Relaxed structures from a DFT study of Cl substituting for Ir at the Σ5 (310)[001] symmetric tilt grain boundary in CsCl-type IrAl

They can include metastable forms and reference structures, such as a clean host or a free molecule. Learned potentials proposed many of the starting structures, and made any amorphous part.

A slab (Al78ClIr77), relaxed in r2SCAN with the first 24 atoms held:
156
Lattice="8.9808 0 0 0 9.4666 0 0 0 38.58" pbc="T T F"
Al 1.499 7.913 16.852
Al 4.492 7.913 16.852
Al 7.486 7.913 16.852
Al 1.499 1.309 17.515
Al 4.492 1.309 17.515
Al 7.486 1.309 17.515
Ir 0.002 5.98 17.542
Ir 2.995 5.98 17.542
Ir 5.989 5.98 17.542
Al 1.499 4.112 18.808
Al 4.492 4.112 18.808
Al 7.486 4.112 18.808
Ir 0.002 9.014 18.815
Ir 2.995 9.014 18.815
Ir 5.989 9.014 18.815
Al 1.499 1.297 20.113
Al 4.492 1.297 20.113
Al 7.486 1.297 20.113
Ir 0.002 5.979 20.097
Ir 2.995 5.979 20.097
Ir 5.989 5.979 20.097
Al 1.499 7.908 20.777
Al 4.492 7.908 20.777
Al 7.486 7.908 20.777
Al 1.483 4.965 6.523
Al 4.512 4.967 6.521
Al 7.489 5.119 6.474
Ir 8.938 3.25 7.358
Ir 6.038 3.25 7.357
Al 7.486 1.254 8.027
Al 1.451 1.387 8.104
Al 4.545 1.386 8.103
Ir 2.998 6.044 8.129
Ir 0.011 6.139 8.205
Ir 5.983 6.139 8.204
Al 1.524 4.211 9.072
Al 4.471 4.21 9.072
Al 7.488 4.289 9.139
Ir 0.006 8.993 9.125
Ir 5.986 8.994 9.126
Ir 2.998 9.096 9.092
Al 1.538 7.13 9.938
Al 4.456 7.13 9.938
Al 7.487 7.114 9.979
Ir 5.997 2.347 10.104
Ir 8.978 2.346 10.105
Ir 2.997 2.377 10.069
Al 1.5 0.424 10.943
Al 4.493 0.424 10.944
Al 7.487 0.415 10.937
Ir 0.015 5.192 11.025
Ir 2.997 5.196 11.003
Ir 5.979 5.192 11.025
Al 1.502 3.269 11.931
Al 4.491 3.269 11.931
Al 7.487 3.281 11.939
Ir 2.997 7.994 11.946
Ir 0.008 7.992 11.96
Ir 5.985 7.992 11.961
Ir 2.996 1.343 12.918
Ir 0.003 1.35 12.909
Ir 5.99 1.351 12.909
Al 1.504 6.11 12.895
Al 4.488 6.11 12.895
Al 7.487 6.109 12.895
Ir 0.004 4.195 13.835
Ir 2.996 4.193 13.825
Ir 5.988 4.195 13.835
Al 1.5 8.907 13.83
Al 4.492 8.907 13.83
Al 7.486 8.906 13.825
Al 1.499 2.299 14.803
Al 4.493 2.299 14.803
Al 7.487 2.302 14.802
Ir 0.003 7.036 14.792
Ir 2.996 7.036 14.789
Ir 5.989 7.036 14.792
Ir 0.002 0.338 15.743
Ir 5.989 0.339 15.743
Al 1.5 5.126 15.732
Al 4.492 5.126 15.732
Al 7.486 5.126 15.733
Ir 2.996 0.332 15.753
Ir 0.004 3.209 16.716
Ir 2.996 3.208 16.714
Ir 5.989 3.209 16.716
Ir 0.001 3.203 20.904
Ir 2.995 3.204 20.905
Ir 5.99 3.204 20.904
Ir 0.002 0.331 21.889
Ir 2.995 0.331 21.889
Ir 5.989 0.331 21.889
Al 1.499 5.121 21.897
Al 4.492 5.121 21.897
Al 7.486 5.122 21.896
Al 1.499 2.297 22.81
Al 4.493 2.297 22.81
Al 7.486 2.296 22.81
Ir 0.002 7.03 22.853
Ir 2.996 7.029 22.852
Ir 5.989 7.03 22.853
Ir 0.001 4.184 23.79
Ir 2.996 4.184 23.79
Ir 5.99 4.184 23.79
Al 1.5 8.89 23.807
Al 4.492 8.89 23.807
Al 7.486 8.891 23.808
Ir 0.001 1.347 24.707
Ir 2.996 1.346 24.702
Ir 5.99 1.347 24.707
Al 1.499 6.098 24.737
Al 4.493 6.098 24.737
Al 7.486 6.1 24.734
Al 1.496 3.263 25.683
Al 4.495 3.263 25.683
Al 7.486 3.262 25.686
Ir 0.002 7.983 25.704
Ir 2.996 7.98 25.697
Ir 5.99 7.983 25.704
Al 1.497 0.424 26.647
Al 4.495 0.424 26.647
Ir 2.996 5.152 26.604
Ir 5.995 5.154 26.609
Ir 8.978 5.154 26.609
Al 7.487 0.423 26.653
Ir 0 2.341 27.539
Ir 2.996 2.335 27.52
Ir 5.993 2.342 27.539
Al 1.497 7.04 27.663
Al 4.495 7.04 27.663
Al 7.487 7.045 27.665
Ir 0.002 8.973 28.498
Ir 2.997 8.961 28.472
Ir 5.991 8.973 28.498
Al 1.476 4.288 28.581
Al 4.517 4.288 28.581
Al 7.487 4.276 28.625
Al 1.5 1.43 29.472
Al 4.493 1.43 29.472
Al 7.488 1.426 29.489
Ir 2.995 6.141 29.47
Ir 5.994 6.171 29.483
Ir 8.978 6.171 29.483
Ir 2.997 3.324 30.332
Ir 0.026 3.303 30.399
Ir 5.968 3.303 30.399
Al 1.498 7.919 30.552
Al 4.495 7.919 30.551
Al 7.487 7.964 30.561
Ir 2.998 0.394 31.201
Ir 0.033 0.436 31.26
Ir 5.963 0.436 31.259
Al 7.487 2.237 32.09
Al 1.564 2.264 32.157
Al 4.431 2.264 32.158
Cl 2.998 2.815 33.987

A slab (Al78ClIr77), relaxed in r2SCAN with the first 24 atoms held:
156
Lattice="8.9808 0 0 0 9.4666 0 0 0 38.58" pbc="T T F"
Al 1.499 7.913 16.852
Al 4.492 7.913 16.852
Al 7.486 7.913 16.852
Al 1.499 1.309 17.515
Al 4.492 1.309 17.515
Al 7.486 1.309 17.515
Ir 0.002 5.98 17.542
Ir 2.995 5.98 17.542
Ir 5.989 5.98 17.542
Al 1.499 4.112 18.808
Al 4.492 4.112 18.808
Al 7.486 4.112 18.808
Ir 0.002 9.014 18.815
Ir 2.995 9.014 18.815
Ir 5.989 9.014 18.815
Al 1.499 1.297 20.113
Al 4.492 1.297 20.113
Al 7.486 1.297 20.113
Ir 0.002 5.979 20.097
Ir 2.995 5.979 20.097
Ir 5.989 5.979 20.097
Al 1.499 7.908 20.777
Al 4.492 7.908 20.777
Al 7.486 7.908 20.777
Al 1.501 5.066 6.49
Al 4.495 5.066 6.49
Al 7.488 5.066 6.49
Ir 0.005 3.242 7.344
Ir 2.999 3.242 7.345
Ir 5.993 3.242 7.345
Al 1.501 1.298 8.037
Al 4.494 1.297 8.037
Al 7.488 1.298 8.037
Ir 0.004 6.148 8.191
Ir 2.997 6.148 8.191
Ir 5.991 6.148 8.191
Al 1.501 4.261 9.109
Al 4.494 4.261 9.109
Al 7.488 4.261 9.109
Ir 0.002 8.996 9.114
Ir 2.995 8.996 9.114
Ir 5.989 8.996 9.114
Al 1.5 7.114 9.977
Al 4.493 7.114 9.977
Al 7.487 7.114 9.977
Ir 0.004 2.337 10.098
Ir 2.997 2.337 10.098
Ir 5.991 2.337 10.098
Al 1.5 0.415 10.931
Al 4.493 0.414 10.931
Al 7.487 0.415 10.931
Ir 0.003 5.187 11.027
Ir 2.997 5.187 11.027
Ir 5.99 5.187 11.027
Al 1.5 3.264 11.929
Al 4.493 3.264 11.929
Al 7.487 3.264 11.929
Ir 0.003 7.991 11.964
Ir 2.996 7.991 11.964
Ir 5.99 7.991 11.964
Ir 0.003 1.347 12.907
Ir 2.996 1.347 12.907
Ir 5.99 1.347 12.907
Al 1.499 6.108 12.904
Al 4.493 6.108 12.904
Al 7.487 6.108 12.904
Ir 0.003 4.191 13.833
Ir 2.996 4.191 13.833
Ir 5.99 4.191 13.833
Al 1.499 8.907 13.83
Al 4.493 8.907 13.83
Al 7.487 8.907 13.83
Al 1.499 2.3 14.8
Al 4.493 2.3 14.8
Al 7.487 2.3 14.801
Ir 0.002 7.036 14.795
Ir 2.996 7.036 14.795
Ir 5.989 7.036 14.795
Ir 0.002 0.339 15.743
Ir 2.996 0.339 15.743
Ir 5.989 0.339 15.744
Al 1.499 5.124 15.733
Al 4.493 5.125 15.733
Al 7.486 5.124 15.733
Ir 0.003 3.209 16.715
Ir 2.997 3.208 16.715
Ir 5.989 3.208 16.715
Ir 0.002 3.205 20.908
Ir 2.994 3.204 20.904
Ir 5.989 3.204 20.903
Ir 0.002 0.326 21.879
Ir 2.996 0.332 21.889
Ir 5.988 0.332 21.888
Al 1.499 5.123 21.899
Al 4.492 5.123 21.899
Al 7.485 5.124 21.899
Al 1.499 2.298 22.808
Al 4.492 2.299 22.81
Al 7.485 2.298 22.808
Ir 0.002 7.028 22.854
Ir 2.996 7.029 22.857
Ir 5.988 7.029 22.857
Ir 0.002 4.187 23.799
Ir 2.996 4.185 23.793
Ir 5.989 4.185 23.793
Al 1.499 8.89 23.803
Al 4.492 8.892 23.806
Al 7.485 8.891 23.803
Ir 0.002 1.345 24.688
Ir 2.996 1.351 24.707
Ir 5.988 1.351 24.706
Al 1.497 6.098 24.744
Al 7.487 6.098 24.745
Al 4.493 6.095 24.751
Al 1.497 3.265 25.686
Al 4.493 3.268 25.691
Al 7.488 3.265 25.686
Ir 0.002 7.983 25.697
Ir 2.998 7.988 25.702
Ir 5.986 7.988 25.702
Al 1.5 0.434 26.637
Al 4.493 0.44 26.649
Al 7.485 0.434 26.637
Ir 0.003 5.151 26.633
Ir 2.988 5.153 26.616
Ir 5.998 5.154 26.617
Ir 0.002 2.352 27.549
Ir 2.988 2.355 27.541
Ir 5.997 2.354 27.54
Al 1.511 7.048 27.646
Al 7.475 7.048 27.647
Al 4.493 7.041 27.675
Ir 0.002 8.997 28.466
Ir 2.994 8.979 28.489
Ir 5.992 8.979 28.489
Al 4.493 4.289 28.571
Al 1.417 4.247 28.697
Al 7.57 4.246 28.698
Al 4.492 1.42 29.462
Al 1.481 1.462 29.469
Al 7.505 1.46 29.468
Ir 2.984 6.143 29.481
Ir 6.002 6.143 29.482
Ir 0.003 6.231 29.453
Ir 2.995 3.302 30.376
Ir 5.989 3.299 30.373
Al 4.492 7.944 30.546
Al 1.544 7.963 30.52
Al 7.443 7.963 30.519
Ir 2.994 0.446 31.241
Ir 5.992 0.445 31.241
Ir 0.003 0.463 31.215
Al 4.494 2.248 32.113
Al 1.471 2.283 32.063
Al 7.514 2.283 32.062
Cl 0.003 3.517 33.429

A slab (Al78ClIr77), relaxed in r2SCAN with the first 24 atoms held:
156
Lattice="8.9808 0 0 0 9.4666 0 0 0 38.58" pbc="T T F"
Al 1.499 7.913 16.852
Al 4.492 7.913 16.852
Al 7.486 7.913 16.852
Al 1.499 1.309 17.515
Al 4.492 1.309 17.515
Al 7.486 1.309 17.515
Ir 0.002 5.98 17.542
Ir 2.995 5.98 17.542
Ir 5.989 5.98 17.542
Al 1.499 4.112 18.808
Al 4.492 4.112 18.808
Al 7.486 4.112 18.808
Ir 0.002 9.014 18.815
Ir 2.995 9.014 18.815
Ir 5.989 9.014 18.815
Al 1.499 1.297 20.113
Al 4.492 1.297 20.113
Al 7.486 1.297 20.113
Ir 0.002 5.979 20.097
Ir 2.995 5.979 20.097
Ir 5.989 5.979 20.097
Al 1.499 7.908 20.777
Al 4.492 7.908 20.777
Al 7.486 7.908 20.777
Al 1.501 5.065 6.49
Al 4.495 5.065 6.49
Al 7.488 5.065 6.49
Ir 0.005 3.241 7.345
Ir 2.999 3.241 7.345
Ir 5.993 3.241 7.345
Al 1.5 1.296 8.037
Al 4.494 1.296 8.037
Al 7.488 1.296 8.037
Ir 0.003 6.147 8.191
Ir 2.997 6.147 8.191
Ir 5.991 6.147 8.191
Al 1.5 4.26 9.109
Al 4.494 4.26 9.109
Al 7.488 4.26 9.109
Ir 0.002 8.995 9.115
Ir 2.995 8.995 9.115
Ir 5.989 8.995 9.115
Al 1.5 7.113 9.977
Al 4.493 7.113 9.977
Al 7.487 7.113 9.977
Ir 0.003 2.336 10.098
Ir 2.997 2.336 10.098
Ir 5.991 2.336 10.098
Al 1.5 0.414 10.931
Al 4.493 0.414 10.931
Al 7.487 0.414 10.931
Ir 0.003 5.187 11.027
Ir 2.997 5.186 11.027
Ir 5.99 5.186 11.027
Al 1.5 3.263 11.929
Al 4.493 3.263 11.929
Al 7.487 3.263 11.929
Ir 0.003 7.99 11.965
Ir 2.996 7.99 11.965
Ir 5.99 7.99 11.965
Ir 0.002 1.346 12.907
Ir 2.996 1.346 12.907
Ir 5.99 1.346 12.907
Al 1.499 6.107 12.904
Al 4.493 6.107 12.904
Al 7.487 6.107 12.904
Ir 0.003 4.191 13.833
Ir 2.996 4.191 13.834
Ir 5.99 4.191 13.834
Al 1.499 8.906 13.83
Al 4.493 8.906 13.83
Al 7.486 8.906 13.83
Al 1.499 2.299 14.8
Al 4.493 2.299 14.801
Al 7.487 2.299 14.801
Ir 0.002 7.035 14.796
Ir 2.996 7.035 14.796
Ir 5.989 7.035 14.795
Ir 0.002 0.338 15.743
Ir 2.996 0.338 15.743
Ir 5.989 0.338 15.744
Al 1.499 5.123 15.733
Al 4.493 5.123 15.734
Al 7.486 5.123 15.734
Ir 0.003 3.208 16.715
Ir 2.996 3.208 16.715
Ir 5.989 3.208 16.716
Ir 0.002 3.203 20.904
Ir 2.996 3.202 20.903
Ir 5.99 3.203 20.904
Ir 0.002 0.333 21.894
Ir 2.995 0.331 21.89
Ir 5.989 0.332 21.89
Al 1.499 5.119 21.896
Al 4.493 5.119 21.898
Al 7.485 5.119 21.897
Al 1.498 2.298 22.811
Al 4.493 2.297 22.812
Al 7.486 2.298 22.813
Ir 0.002 7.029 22.849
Ir 2.996 7.031 22.857
Ir 5.989 7.031 22.855
Ir 0.002 4.184 23.794
Ir 2.996 4.182 23.79
Ir 5.99 4.184 23.795
Al 1.499 8.893 23.806
Al 4.492 8.895 23.807
Al 7.486 8.893 23.806
Ir 0.004 1.348 24.72
Ir 2.993 1.347 24.711
Ir 5.99 1.348 24.711
Al 1.5 6.098 24.732
Al 4.492 6.099 24.737
Al 7.487 6.101 24.732
Al 1.496 3.261 25.69
Al 4.492 3.258 25.69
Al 7.491 3.259 25.692
Ir 0.005 7.982 25.7
Ir 2.994 7.992 25.714
Ir 5.988 7.991 25.705
Ir 0.004 5.152 26.616
Ir 2.992 5.151 26.602
Ir 5.995 5.156 26.607
Al 1.498 0.427 26.664
Al 4.483 0.438 26.651
Al 7.499 0.429 26.653
Ir 2.984 2.343 27.543
Ir 5.999 2.341 27.54
Ir 0.007 2.346 27.567
Al 4.489 7.05 27.649
Al 7.485 7.053 27.639
Al 1.504 7.042 27.651
Ir 2.991 8.986 28.545
Ir 5.986 8.984 28.491
Al 1.476 4.308 28.621
Al 4.502 4.293 28.558
Al 7.517 4.295 28.599
Ir 0.013 8.999 28.555
Al 1.473 1.395 29.544
Al 4.485 1.437 29.46
Al 7.516 1.373 29.51
Ir 3.013 6.173 29.463
Ir 5.992 6.162 29.457
Ir 8.961 6.236 29.476
Ir 3.034 3.325 30.333
Ir 6.002 3.313 30.338
Ir 8.972 3.243 30.421
Al 1.523 7.907 30.489
Al 4.494 7.936 30.513
Al 7.426 8.011 30.466
Ir 5.948 0.433 31.227
Ir 2.966 0.553 31.367
Al 7.449 2.205 32.049
Al 4.529 2.337 32.102
Al 1.569 2.45 32.084
Cl 1.595 8.408 32.691
